Relaxed crystal structures

KIr4O8 (I4/m), relaxed in PBE:
{"group": "I4/m", "cell": {"a": 10.053, "c": 3.205}, "sites": [["K", "2a", 0, 0, 0], ["Ir", "8h", 0.1482, 0.333, 0], ["O", "8h", 0.0472, 0.6604, 0], ["O", "8h", 0.2983, 0.6502, 0]]}

Ca3La2Ir3O12 (P-62m), relaxed in PBE:
{"group": "P-62m", "cell": {"a": 9.541, "c": 3.318}, "sites": [["Ir", "3f", 0.3313, 0, 0], ["Ca", "3g", 0.7238, 0, 0.5], ["La", "2d", "1/3", "2/3", 0.5], ["O", "3g", 0.2015, 0, 0.5], ["O", "3g", 0.4593, 0, 0.5], ["O", "6j", 0.4444, 0.2458, 0]]}

SrIrO3 (Pnma), relaxed in PBE:
{"group": "Pbnm", "cell": {"a": 5.594, "b": 5.682, "c": 7.924}, "sites": [["Sr", "4c", 0.9916, 0.0411, 0.25], ["Ir", "4b", 0.5, 0, 0], ["O", "4c", 0.0789, 0.4753, 0.25], ["O", "8d", 0.7067, 0.2925, 0.0405]]}

Na3Sr2Ir3O12 (P-62m), relaxed in PBE:
{"group": "P-62m", "cell": {"a": 9.755, "c": 3.225}, "sites": [["Ir", "3f", 0.3302, 0, 0], ["Na", "3g", 0.7217, 0, 0.5], ["Sr", "2d", "1/3", "2/3", 0.5], ["O", "3g", 0.2059, 0, 0.5], ["O", "3g", 0.4568, 0, 0.5], ["O", "6j", 0.439, 0.223, 0]]}

RbIr2O6 (Fd-3m), relaxed in PBE:
{"group": "Fd-3m", "origin": 2, "cell": {"a": 10.174}, "sites": [["Rb", "8b", 0.375, 0.375, 0.375], ["Ir", "16c", 0, 0, 0], ["O", "48f", 0.3194, 0.125, 0.125]]}

Li3IrO4 (P-1), relaxed in PBE:
{"group": "P-1", "cell": {"a": 5.149, "b": 5.923, "c": 5.018, "alpha": 92.87, "beta": 109.07, "gamma": 89.58}, "sites": [["Ir", "2i", 0.0015, 0.1205, 0.23], ["Li", "2i", 0.0053, 0.6045, 0.2521], ["Li", "2i", 0.5034, 0.3993, 0.2391], ["Li", "2i", 0.5043, 0.8579, 0.2581], ["O", "2i", 0.2529, 0.1277, -0.0059], ["O", "2i", 0.7835, 0.1179, 0.4957], ["O", "2i", 0.2343, 0.3489, 0.4726], ["O", "2i", 0.7622, 0.3539, 0.0056]]}

NaIrO3 (Fd-3m), relaxed in PBE:
{"group": "Fd-3m", "origin": 2, "cell": {"a": 10.141}, "sites": [["Na", "16d", 0.5, 0.5, 0.5], ["Ir", "16c", 0, 0, 0], ["O", "48f", 0.3275, 0.125, 0.125]]}
